Relaxed structures: Fm-3m NaI(100) on P-3m1 SrMg2N2(0001)

5 cells of NaI(100) on 9 of SrMg2N2(0001), with [001] along [1-100]; the film is strained by +1.6% and −2.2% in the plane and +0.4% along its normal. The learned potential PET-MAD placed the film on the substrate, for up to three pairs of terminations. DFT then relaxed up to 6 Å on each side of the interface, with the rest of the substrate held and the rest of the film rigid, and the same atoms of each slab alone.

The interface (30 I, 54 Mg, 54 N, 30 Na and 27 Sr atoms), relaxed in r2SCAN+rVV10:
195
Lattice="0 6.24 0 -16.212 -3.12 0 0 0 50.4" pbc="T T F"
Mg -14.411 -2.079 7.023
Mg -10.809 -2.079 7.023
Mg -12.61 1.041 7.023
Mg -9.007 1.041 7.023
Mg -5.405 1.041 7.023
Mg -1.802 1.041 7.023
Mg -7.206 4.161 7.023
Mg -3.603 4.161 7.023
Mg -0.001 4.161 7.023
N -12.61 -1.041 7.607
N -9.007 -1.041 7.607
N -14.411 2.079 7.607
N -10.808 2.079 7.607
N -7.206 2.079 7.607
N -3.603 2.079 7.607
N 0 2.079 7.607
N -5.404 5.199 7.607
N -1.802 5.199 7.607
Sr -16.203 -3.114 9.377
Sr -14.402 0.006 9.377
Sr -10.799 0.006 9.377
Sr -7.196 0.006 9.377
Sr -3.594 0.006 9.377
Sr -12.6 3.126 9.377
Sr -8.998 3.126 9.377
Sr -5.395 3.126 9.377
Sr -1.792 3.126 9.377
N -14.409 -2.08 11.167
N -10.806 -2.08 11.167
N -16.21 1.04 11.167
N -12.607 1.04 11.167
N -9.005 1.04 11.167
N -5.402 1.04 11.167
N -1.799 1.04 11.167
N -7.203 4.16 11.167
N -3.601 4.16 11.167
Mg -12.609 -1.04 11.717
Mg -9.007 -1.04 11.717
Mg -5.404 -1.04 11.717
Mg -14.411 2.08 11.717
Mg -10.808 2.08 11.717
Mg -7.205 2.08 11.717
Mg -3.603 2.08 11.717
Mg 0 2.08 11.717
Mg -1.801 5.2 11.717
Mg -14.411 -2.08 13.371
Mg -10.808 -2.08 13.371
Mg -12.609 1.04 13.371
Mg -9.007 1.04 13.371
Mg -5.404 1.04 13.371
Mg -1.801 1.04 13.371
Mg -7.205 4.16 13.371
Mg -3.603 4.16 13.371
Mg 0 4.16 13.371
N -12.609 -1.04 13.932
N -9.007 -1.04 13.932
N -5.404 -1.04 13.932
N -14.411 2.08 13.932
N -10.808 2.08 13.932
N -7.205 2.08 13.932
N -3.603 2.08 13.932
N 0 2.08 13.932
N -1.801 5.2 13.932
Sr -14.411 0 15.711
Sr -10.808 0 15.711
Sr -7.205 0 15.711
Sr -3.603 0 15.711
Sr 0 0 15.711
Sr -12.609 3.12 15.711
Sr -9.007 3.12 15.711
Sr -5.404 3.12 15.711
Sr -1.801 3.12 15.711
N -14.411 -2.08 17.49
N -10.808 -2.08 17.49
N -12.609 1.04 17.49
N -9.007 1.04 17.49
N -5.404 1.04 17.49
N -1.801 1.04 17.49
N -7.205 4.16 17.49
N -3.603 4.16 17.49
N 0 4.16 17.49
Mg -12.609 -1.04 18.051
Mg -9.007 -1.04 18.051
Mg -5.404 -1.04 18.051
Mg -14.411 2.08 18.051
Mg -10.808 2.08 18.051
Mg -7.205 2.08 18.051
Mg -3.603 2.08 18.051
Mg 0 2.08 18.051
Mg -1.801 5.2 18.051
Mg -14.41 -2.084 19.708
Mg -10.809 -2.073 19.704
Mg -12.604 1.043 19.706
Mg -9.014 1.042 19.706
Mg -5.398 1.04 19.708
Mg -1.806 1.045 19.707
Mg -7.206 4.155 19.708
Mg -3.6 4.166 19.706
Mg -0.006 4.159 19.708
N -12.6 -1.04 20.272
N -9.018 -1.039 20.269
N -5.393 -1.038 20.265
N -14.406 2.084 20.261
N -10.809 2.08 20.284
N -7.208 2.084 20.26
N -3.597 2.08 20.284
N -0.011 2.083 20.264
N -1.81 5.2 20.28
Sr -14.406 -0.002 22
Sr -7.21 0 21.992
Sr -0.011 -0.002 22.022
Sr -9.015 3.125 22.044
Sr -5.395 3.12 22.029
Sr -10.81 0.017 22.078
Sr -3.597 0.014 22.077
Sr -12.605 3.124 22.051
Sr -1.807 3.13 22.072
N -7.206 4.17 23.642
N -14.415 -2.073 23.658
N -16.204 1.045 23.706
N -5.419 1.047 23.72
N -12.63 1.045 23.81
N -8.99 1.049 23.779
N -1.78 1.044 23.93
N -3.63 4.167 24.031
N -10.804 -2.068 24.114
Mg -16.16 -1.013 24.328
Mg -5.477 -1.008 24.341
Mg -14.434 2.113 24.3
Mg -7.194 2.118 24.294
Mg -12.685 -1.031 24.414
Mg -8.929 -1.022 24.392
Mg -10.805 2.026 24.483
Mg -3.636 2.041 24.478
Mg -1.755 5.181 24.467
Na -10.752 -1.963 26.875
Na -4.033 4.277 27.084
I -13.989 -1.94 27.405
Na -1.158 1.171 27.356
I -7.455 4.28 27.386
I -10.708 1.186 27.488
I -4.29 1.185 27.463
I -0.909 4.316 27.46
Na -7.548 1.137 27.632
Na -13.845 1.155 27.606
Na -13.924 -1.887 30.617
I -10.715 -1.881 30.586
I -0.974 1.238 30.608
Na -7.493 4.348 30.602
I -4.246 4.356 30.571
Na -1.037 4.36 30.648
I -13.978 1.233 30.69
Na -10.723 1.244 30.669
I -7.468 1.228 30.699
Na -4.207 1.24 30.651
I -13.962 -1.887 33.843
Na -10.72 -1.887 33.843
Na -13.962 1.232 33.843
I -10.72 1.232 33.843
Na -7.477 1.233 33.843
I -4.235 1.232 33.843
Na -0.992 1.232 33.843
I -7.477 4.353 33.843
Na -4.235 4.353 33.843
I -0.992 4.353 33.843
Na -13.962 -1.887 37.047
I -10.72 -1.887 37.047
I -13.962 1.232 37.047
Na -10.72 1.232 37.047
I -7.477 1.233 37.047
Na -4.235 1.232 37.047
I -0.992 1.232 37.047
Na -7.477 4.353 37.047
I -4.235 4.353 37.047
Na -0.992 4.353 37.047
I -13.957 -1.885 40.207
I -10.714 1.235 40.207
I -4.229 1.235 40.207
I -7.472 4.355 40.207
I -0.987 4.355 40.207
Na -10.703 -1.881 40.275
Na -13.946 1.239 40.275
Na -7.461 1.239 40.275
Na -0.976 1.239 40.275
Na -4.219 4.359 40.275
Na -13.951 -1.882 43.312
Na -10.709 1.238 43.312
Na -4.224 1.238 43.312
Na -7.466 4.358 43.312
Na -0.982 4.358 43.312
I -10.709 -1.884 43.492
I -13.952 1.236 43.492
I -7.467 1.236 43.492
I -0.982 1.236 43.492
I -4.225 4.356 43.492

The strained slab of Fm-3m NaI(100) alone (30 I and 30 Na atoms), relaxed in r2SCAN+rVV10:
60
Lattice="0 6.24 0 -16.212 -3.12 0 0 0 30.24" pbc="T T F"
I -13.958 -1.869 7.073
I -10.716 1.251 7.073
I -4.231 1.251 7.073
I -7.473 4.371 7.073
I -0.989 4.371 7.073
Na -10.716 -1.868 7.253
Na -13.959 1.252 7.253
Na -7.474 1.252 7.253
Na -0.989 1.252 7.253
Na -4.231 4.372 7.253
Na -13.962 -1.869 10.291
Na -10.72 1.251 10.291
Na -4.235 1.251 10.291
Na -7.477 4.371 10.291
Na -0.992 4.371 10.291
I -10.72 -1.869 10.358
I -13.962 1.251 10.358
I -7.477 1.251 10.358
I -0.992 1.251 10.358
I -4.235 4.371 10.358
I -13.966 -1.871 13.518
Na -10.724 -1.871 13.518
Na -13.966 1.249 13.518
I -10.724 1.249 13.518
Na -7.482 1.249 13.518
I -4.239 1.249 13.518
Na -0.997 1.249 13.518
I -7.482 4.369 13.518
Na -4.239 4.369 13.518
I -0.997 4.369 13.518
Na -13.966 -1.871 16.722
I -10.724 -1.871 16.722
I -13.966 1.249 16.722
Na -10.724 1.249 16.722
I -7.482 1.249 16.722
Na -4.239 1.249 16.722
I -0.997 1.249 16.722
Na -7.482 4.369 16.722
I -4.239 4.369 16.722
Na -0.997 4.369 16.722
I -13.961 -1.868 19.882
Na -10.708 -1.865 19.95
Na -13.95 1.255 19.95
I -10.719 1.252 19.882
Na -7.466 1.255 19.95
I -4.234 1.252 19.882
Na -0.981 1.255 19.95
I -7.476 4.372 19.882
Na -4.223 4.375 19.95
I -0.992 4.372 19.882
Na -13.956 -1.866 22.986
Na -10.713 1.254 22.986
Na -4.229 1.254 22.986
Na -7.471 4.374 22.986
Na -0.986 4.374 22.986
I -10.714 -1.867 23.167
I -13.956 1.253 23.167
I -7.472 1.253 23.167
I -0.987 1.253 23.167
I -4.229 4.373 23.167
